Relaxed surfaces of Fe7Co11 (P4/mmm)

Miller indices refer to the conventional cell with roughly a = 2.8 Å, c = 25.4 Å. A slab's termination, or an adsorbate's site, needn't be the most stable one. Unless it was free, the lattice is the bulk crystal's, which may come from another functional.

A (001) slab (11 Co and 7 Fe atoms, net moment 40.2 μB), relaxed in r2SCAN with the first 9 atoms held:
18
Lattice="2.8256 0 0 0 2.8256 0 0 0 38.1757" pbc="T T F"
Co 1.413 1.413 5.909
Fe 0 0 7.188
Co 1.413 1.413 8.673
Fe 0 0 10.069
Co 1.413 1.413 11.459
Co 0 0 12.9
Fe 1.413 1.413 14.29
Co 0 0 15.719
Fe 1.413 1.413 17.147
Co 0 0 18.542
Co 1.413 1.413 19.974
Fe 0 0 21.377
Co 1.413 1.413 22.788
Co 0 0 24.209
Fe 1.413 1.413 25.626
Co 0 0 27.014
Fe 1.413 1.413 28.5
Co 0 0 29.777

A (001) slab with O added as an adsorbate (55 Co, 35 Fe and 1 O atoms, net moment 202.3 μB), relaxed in r2SCAN with the first 45 atoms held:
91
Lattice="2.8256 5.6512 0 -5.6512 2.8256 0 0 0 38.1757" pbc="T T F"
Co -1.413 1.413 5.909
Co -4.238 4.238 5.909
Co -1.413 4.238 5.909
Co 1.413 4.238 5.909
Co -1.413 7.064 5.909
Fe 0 0 7.188
Fe -2.826 2.826 7.188
Fe 0 2.826 7.188
Fe -2.826 5.651 7.188
Fe 0 5.651 7.188
Co -1.413 1.413 8.673
Co -4.238 4.238 8.673
Co -1.413 4.238 8.673
Co 1.413 4.238 8.673
Co -1.413 7.064 8.673
Fe 0 0 10.069
Fe -2.826 2.826 10.069
Fe 0 2.826 10.069
Fe -2.826 5.651 10.069
Fe 0 5.651 10.069
Co -1.413 1.413 11.459
Co -4.238 4.238 11.459
Co -1.413 4.238 11.459
Co 1.413 4.238 11.459
Co -1.413 7.064 11.459
Co 0 0 12.9
Co -2.826 2.826 12.9
Co 0 2.826 12.9
Co -2.826 5.651 12.9
Co 0 5.651 12.9
Fe -1.413 1.413 14.29
Fe -4.238 4.238 14.29
Fe -1.413 4.238 14.29
Fe 1.413 4.238 14.29
Fe -1.413 7.064 14.29
Co 0 0 15.719
Co -2.826 2.826 15.719
Co 0 2.826 15.719
Co -2.826 5.651 15.719
Co 0 5.651 15.719
Fe -1.413 1.413 17.147
Fe -4.238 4.238 17.147
Fe -1.413 4.238 17.147
Fe 1.413 4.238 17.147
Fe -1.413 7.064 17.147
Co 0.001 0 18.544
Co -2.825 2.826 18.544
Co 0.001 2.826 18.544
Co -2.825 5.652 18.544
Co 0.001 5.652 18.544
Co -1.411 1.413 19.976
Co -4.237 4.239 19.975
Co -1.412 4.239 19.975
Co 1.414 4.239 19.975
Co -1.412 7.065 19.975
Fe -5.649 2.827 21.378
Fe -2.824 2.826 21.378
Fe 0.002 2.827 21.378
Fe -2.824 5.652 21.378
Fe 0.002 5.652 21.378
Co -1.411 1.414 22.788
Co -4.237 4.24 22.787
Co -1.411 4.239 22.787
Co 1.415 4.24 22.787
Co -1.41 7.065 22.787
Co -5.647 2.827 24.209
Co -2.825 2.827 24.209
Co 0.003 2.829 24.209
Co -2.823 5.653 24.206
Co 0.002 5.651 24.209
Fe -1.41 1.414 25.613
Fe -4.237 4.244 25.62
Fe -1.414 4.238 25.62
Fe 1.42 4.242 25.62
Fe -1.408 7.061 25.621
Co -5.641 2.821 27.022
Co -2.829 2.833 27.023
Co 0.009 2.834 27.023
Co -0.003 5.646 27.023
Co -2.822 5.653 27.028
Fe -1.41 1.414 28.372
Fe -4.21 4.235 28.521
Fe 1.411 4.215 28.52
Fe -1.405 4.265 28.521
Fe -1.434 7.071 28.52
Co -0.027 0.062 29.824
Co -2.792 2.767 29.825
Co -0.058 2.797 29.825
Co -2.822 5.653 29.798
Co 0.063 5.682 29.824
O -1.409 1.415 30.467

A (001) slab (55 Co and 35 Fe atoms, net moment 201.4 μB), relaxed in r2SCAN with the first 45 atoms held:
90
Lattice="2.8256 5.6512 0 -5.6512 2.8256 0 0 0 38.1757" pbc="T T F"
Co 0 0 5.909
Co -2.826 2.826 5.909
Co 0 2.826 5.909
Co -2.826 5.651 5.909
Co 0 5.651 5.909
Fe -1.413 1.413 7.188
Fe -4.238 4.238 7.188
Fe -1.413 4.238 7.188
Fe 1.413 4.238 7.188
Fe -1.413 7.064 7.188
Co 0 0 8.673
Co -2.826 2.826 8.673
Co 0 2.826 8.673
Co -2.826 5.651 8.673
Co 0 5.651 8.673
Fe -1.413 1.413 10.068
Fe -4.238 4.238 10.068
Fe -1.413 4.238 10.068
Fe 1.413 4.238 10.068
Fe -1.413 7.064 10.068
Co 0 0 11.462
Co -2.826 2.826 11.462
Co 0 2.826 11.462
Co -2.826 5.651 11.462
Co 0 5.651 11.462
Co -1.413 1.413 12.893
Co -4.238 4.238 12.893
Co -1.413 4.238 12.893
Co 1.413 4.238 12.893
Co -1.413 7.064 12.893
Fe 0 0 14.298
Fe -2.826 2.826 14.298
Fe 0 2.826 14.298
Fe -2.826 5.651 14.298
Fe 0 5.651 14.298
Co -1.413 1.413 15.703
Co -4.238 4.238 15.703
Co -1.413 4.238 15.703
Co 1.413 4.238 15.703
Co -1.413 7.064 15.703
Co 0 0 17.134
Co -2.826 2.826 17.134
Co 0 2.826 17.134
Co -2.826 5.651 17.134
Co 0 5.651 17.134
Fe -1.412 1.413 18.532
Fe -4.238 4.238 18.532
Fe -1.412 4.238 18.532
Fe 1.413 4.238 18.532
Fe -1.412 7.064 18.532
Co 0.001 0 19.963
Co -2.825 2.826 19.963
Co 0.001 2.826 19.963
Co -2.825 5.651 19.963
Co 0.001 5.651 19.963
Fe -1.412 1.413 21.392
Fe -4.238 4.238 21.392
Fe -1.412 4.238 21.392
Fe 1.413 4.238 21.392
Fe -1.412 7.064 21.392
Co -5.65 2.826 22.79
Co -2.825 2.826 22.79
Co 0.001 2.825 22.79
Co -2.825 5.651 22.79
Co 0.001 5.651 22.79
Co -1.411 1.413 24.217
Co -4.237 4.238 24.217
Co -1.411 4.239 24.217
Co 1.415 4.239 24.217
Co -1.411 7.064 24.217
Fe -5.649 2.825 25.633
Fe -2.823 2.826 25.633
Fe 0.002 2.825 25.633
Fe -2.824 5.652 25.633
Fe 0.002 5.651 25.63
Co -1.41 1.413 27.023
Co -4.237 4.238 27.028
Co -1.412 4.239 27.022
Co 1.414 4.237 27.022
Co -1.411 7.065 27.023
Fe -5.644 2.822 28.513
Fe -2.82 2.831 28.513
Fe -0.002 2.82 28.512
Fe -2.829 5.655 28.512
Fe 0.002 5.651 28.495
Co -1.417 1.388 29.788
Co -4.236 4.24 29.796
Co 1.39 4.243 29.788
Co -1.405 4.264 29.788
Co -1.386 7.058 29.789
